Relaxed structures: RuAl(110) on LaAlO3(10−10) (rhombohedral perovskite structure)

The metal film is strained to fit the substrate, and the learned potential PET-MAD placed it. DFT then relaxed the substrate's upper half and the film's two nearest planes, with the rest of the film rigid.

The substrate's slab alone (24 Al, 24 La and 72 O atoms), relaxed in r2SCAN+rVV10:
120
Lattice="-2.028 4.9542 0 -24.2049 -9.9083 0 0 0 28.3795" pbc="T T F"
O -21.245 -8.366 5.501
O -9.143 -3.412 5.501
O -16.99 -1.504 5.5
O -4.887 3.45 5.5
La -13.257 -5.385 6.414
La -21.306 -2.979 6.414
La -1.154 -0.43 6.414
La -9.204 1.975 6.414
O -20.53 -5.211 6.62
O -14.267 -3.25 6.619
O -8.427 -0.256 6.62
O -2.165 1.704 6.619
Al -16.201 -6.616 6.667
Al -24.27 -4.164 6.667
Al -4.099 -1.662 6.667
Al -12.167 0.79 6.667
O -24.778 -5.816 6.94
O -17.72 -5.791 6.939
O -12.676 -0.862 6.94
O -5.618 -0.837 6.939
O -23.637 -8.256 7.311
O -18.623 -3.253 7.312
O -11.534 -3.302 7.311
O -6.52 1.701 7.312
Al -19.168 -4.97 7.87
Al -13.128 -2.465 7.869
Al -7.066 -0.016 7.87
Al -1.026 2.49 7.869
La -22.152 -6.216 8.011
La -16.13 -3.669 8.011
La -10.05 -1.262 8.011
La -4.028 1.285 8.011
O -15.211 -5.984 8.05
O -23.121 -3.922 8.05
O -3.108 -1.03 8.05
O -11.018 1.033 8.05
O -19.656 -6.692 8.636
O -7.554 -1.738 8.636
O -14.684 -1.581 8.636
O -2.582 3.373 8.636
O -20.601 -4.134 8.993
O -13.562 -4.066 8.992
O -8.498 0.82 8.993
O -1.46 0.888 8.992
O -24.276 -6.815 9.473
O -18.064 -4.731 9.473
O -12.173 -1.861 9.473
O -5.961 0.223 9.473
La -23.248 -9.512 9.594
Al -14.108 -5.771 9.596
La -11.146 -4.558 9.594
Al -22.185 -3.3 9.596
La -19.222 -2.089 9.595
Al -2.006 -0.817 9.596
Al -10.082 1.654 9.596
La -7.12 2.866 9.595
O -21.715 -7.362 10.194
O -16.621 -2.546 10.194
O -9.612 -2.408 10.194
O -4.518 2.408 10.194
O -15.579 -4.995 10.497
O -22.69 -4.885 10.492
O -3.477 -0.042 10.491
O -10.592 0.069 10.492
La -14.069 -2.869 11.05
Al -23.206 -6.616 11.062
La -20.121 -5.341 11.053
Al -17.159 -4.119 11.063
Al -11.104 -1.662 11.062
La -8.018 -0.386 11.056
Al -5.058 0.829 11.061
La -1.965 2.083 11.053
O -19.252 -7.639 11.174
O -7.149 -2.69 11.173
O -15.06 -0.621 11.175
O -2.959 4.334 11.173
O -23.756 -8.32 11.653
O -11.641 -3.37 11.65
O -18.753 -3.299 11.651
O -6.647 1.655 11.652
O -24.655 -5.846 12.016
O -17.645 -5.688 12.026
O -12.556 -0.903 12.021
O -5.547 -0.737 12.016
O -22.104 -6.418 12.61
La -23.214 -3.763 12.647
O -16.237 -3.467 12.604
O -10.003 -1.456 12.612
La -11.114 1.194 12.646
O -4.133 1.467 12.606
La -15.164 -6.149 12.672
La -3.062 -1.213 12.651
Al -18.145 -7.418 12.78
Al -26.216 -4.965 12.78
Al -6.045 -2.46 12.78
Al -14.11 -0.011 12.779
O -20.738 -4.176 13.332
O -13.669 -4.109 13.319
O -8.629 0.78 13.339
O -1.58 0.827 13.335
O -19.587 -6.58 13.716
O -14.578 -1.606 13.738
O -7.486 -1.627 13.71
O -2.461 3.343 13.718
O -23.056 -9.134 14.034
Al -21.114 -5.769 13.984
O -10.947 -4.187 14.033
Al -15.07 -3.268 13.975
O -18.816 -2.252 14.04
Al -9.008 -0.813 13.986
Al -2.972 1.692 13.982
O -6.714 2.717 14.033
La -24.057 -7.003 14.245
La -18.041 -4.462 14.237
La -11.955 -2.044 14.249
La -5.931 0.502 14.245
O -16.019 -4.15 15.095
O -3.957 0.916 15.143
O -22.348 -5.922 15.152
O -10.238 -0.98 15.163

The substrate's slab alone (24 Al, 24 La and 72 O atoms), relaxed in r2SCAN+rVV10:
120
Lattice="-2.028 4.9542 0 -24.2049 -9.9083 0 0 0 28.3795" pbc="T T F"
O -21.245 -8.366 5.501
O -9.143 -3.412 5.501
O -16.99 -1.504 5.5
O -4.887 3.45 5.5
La -13.257 -5.385 6.414
La -21.306 -2.979 6.414
La -1.154 -0.43 6.414
La -9.204 1.975 6.414
O -20.53 -5.211 6.62
O -14.267 -3.25 6.619
O -8.427 -0.256 6.62
O -2.165 1.704 6.619
Al -16.201 -6.616 6.667
Al -24.27 -4.164 6.667
Al -4.099 -1.662 6.667
Al -12.167 0.79 6.667
O -24.778 -5.816 6.94
O -17.72 -5.791 6.939
O -12.676 -0.862 6.94
O -5.618 -0.837 6.939
O -23.637 -8.256 7.311
O -18.623 -3.253 7.312
O -11.534 -3.302 7.311
O -6.52 1.701 7.312
Al -19.168 -4.97 7.87
Al -13.128 -2.465 7.869
Al -7.066 -0.016 7.87
Al -1.026 2.49 7.869
La -22.152 -6.216 8.011
La -16.13 -3.669 8.011
La -10.05 -1.262 8.011
La -4.028 1.285 8.011
O -15.211 -5.984 8.05
O -23.121 -3.922 8.05
O -3.108 -1.03 8.05
O -11.018 1.033 8.05
O -19.656 -6.692 8.636
O -7.554 -1.738 8.636
O -14.684 -1.581 8.636
O -2.582 3.373 8.636
O -20.601 -4.134 8.993
O -13.562 -4.066 8.992
O -8.498 0.82 8.993
O -1.46 0.888 8.992
O -24.276 -6.815 9.473
O -18.064 -4.731 9.473
O -12.173 -1.861 9.473
O -5.961 0.223 9.473
La -23.248 -9.512 9.594
Al -14.108 -5.771 9.596
La -11.146 -4.558 9.594
Al -22.185 -3.3 9.596
La -19.222 -2.089 9.595
Al -2.006 -0.817 9.596
Al -10.082 1.654 9.596
La -7.12 2.866 9.595
O -21.715 -7.362 10.194
O -16.621 -2.546 10.194
O -9.612 -2.408 10.194
O -4.518 2.408 10.194
O -15.58 -4.996 10.493
O -22.691 -4.886 10.493
O -3.478 -0.042 10.493
O -10.588 0.069 10.493
Al -23.206 -6.616 11.062
La -20.122 -5.34 11.054
Al -17.161 -4.123 11.062
La -14.068 -2.871 11.053
Al -11.103 -1.662 11.062
La -8.02 -0.386 11.054
Al -5.059 0.831 11.062
La -1.965 2.083 11.053
O -19.253 -7.641 11.174
O -7.15 -2.687 11.174
O -15.061 -0.621 11.174
O -2.959 4.333 11.174
O -23.755 -8.322 11.652
O -11.653 -3.367 11.652
O -18.749 -3.293 11.652
O -6.646 1.661 11.652
O -24.654 -5.847 12.02
O -17.654 -5.688 12.02
O -12.552 -0.893 12.02
O -5.552 -0.734 12.02
O -22.101 -6.42 12.611
O -16.236 -3.489 12.611
O -9.999 -1.465 12.611
O -4.133 1.465 12.611
La -15.165 -6.162 12.653
La -23.212 -3.763 12.652
La -3.062 -1.208 12.653
La -11.11 1.191 12.652
Al -18.148 -7.412 12.781
Al -26.215 -4.964 12.78
Al -6.045 -2.458 12.781
Al -14.113 -0.01 12.78
O -20.727 -4.175 13.334
O -13.681 -4.126 13.333
O -8.625 0.779 13.334
O -1.579 0.828 13.333
O -19.592 -6.586 13.719
O -14.564 -1.611 13.719
O -7.489 -1.632 13.719
O -2.461 3.343 13.719
O -23.058 -9.129 14.036
Al -21.114 -5.766 13.984
O -10.955 -4.175 14.036
Al -15.073 -3.263 13.984
O -18.817 -2.229 14.036
Al -9.012 -0.812 13.984
Al -2.971 1.691 13.984
O -6.715 2.725 14.036
La -24.059 -6.998 14.245
La -18.037 -4.449 14.245
La -11.957 -2.044 14.245
La -5.935 0.505 14.245
O -22.36 -5.9 15.145
O -16.055 -4.043 15.144
O -10.257 -0.946 15.145
O -3.952 0.912 15.144

The strained film alone (44 Al and 44 Ru atoms), relaxed in r2SCAN+rVV10:
88
Lattice="-2.028 4.9542 0 -24.2049 -9.9083 0 0 0 28.3795" pbc="T T F"
Ru -22.435 -8.146 17.337
Ru -20.972 -5.443 17.337
Ru -16.018 -4.993 17.337
Ru -19.509 -2.741 17.337
Ru -14.555 -2.291 17.337
Ru -9.601 -1.84 17.337
Ru -4.647 -1.39 17.337
Ru -13.092 0.412 17.337
Ru -8.138 0.862 17.337
Ru -3.184 1.312 17.337
Ru -1.721 4.015 17.337
Al -19.958 -7.92 17.352
Al -23.449 -5.668 17.352
Al -18.495 -5.218 17.352
Al -13.541 -4.768 17.352
Al -17.032 -2.516 17.352
Al -12.078 -2.065 17.352
Al -7.124 -1.615 17.352
Al -10.615 0.637 17.352
Al -5.661 1.087 17.352
Al -0.707 1.538 17.352
Al -4.198 3.79 17.352
Ru -24.18 -7.02 19.416
Al -21.703 -6.795 19.411
Ru -19.226 -6.569 19.416
Al -16.749 -6.344 19.411
Al -25.194 -4.543 19.411
Ru -22.717 -4.317 19.416
Al -20.24 -4.092 19.411
Ru -17.763 -3.867 19.416
Al -15.286 -3.642 19.411
Ru -12.809 -3.417 19.416
Al -10.332 -3.192 19.411
Ru -7.855 -2.966 19.416
Ru -16.3 -1.165 19.416
Al -13.823 -0.94 19.411
Ru -11.346 -0.714 19.416
Al -8.869 -0.489 19.411
Ru -6.392 -0.264 19.416
Al -3.915 -0.039 19.411
Ru -1.438 0.186 19.416
Al -7.406 2.213 19.411
Ru -4.929 2.438 19.416
Al -2.452 2.663 19.411
Ru -22.435 -8.145 21.479
Al -19.958 -7.92 21.479
Al -23.449 -5.668 21.479
Ru -20.972 -5.443 21.479
Al -18.495 -5.218 21.479
Ru -16.018 -4.993 21.479
Al -13.541 -4.768 21.479
Ru -19.509 -2.741 21.479
Al -17.032 -2.516 21.479
Ru -14.555 -2.291 21.479
Al -12.078 -2.065 21.479
Ru -9.601 -1.84 21.479
Al -7.124 -1.615 21.479
Ru -4.647 -1.39 21.479
Ru -13.092 0.412 21.479
Al -10.615 0.637 21.479
Ru -8.138 0.862 21.479
Al -5.661 1.087 21.479
Ru -3.184 1.312 21.479
Al -0.707 1.538 21.479
Al -4.198 3.79 21.479
Ru -1.721 4.015 21.479
Ru -24.18 -7.02 23.584
Al -21.703 -6.794 23.584
Ru -19.226 -6.569 23.584
Al -16.749 -6.344 23.584
Al -25.194 -4.542 23.584
Ru -22.717 -4.317 23.584
Al -20.24 -4.092 23.584
Ru -17.763 -3.867 23.584
Al -15.286 -3.642 23.584
Ru -12.809 -3.416 23.584
Al -10.332 -3.191 23.584
Ru -7.855 -2.966 23.584
Ru -16.3 -1.165 23.584
Al -13.823 -0.939 23.584
Ru -11.346 -0.714 23.584
Al -8.869 -0.489 23.584
Ru -6.392 -0.264 23.584
Al -3.915 -0.039 23.584
Ru -1.438 0.187 23.584
Al -7.406 2.213 23.584
Ru -4.929 2.438 23.584
Al -2.452 2.664 23.584
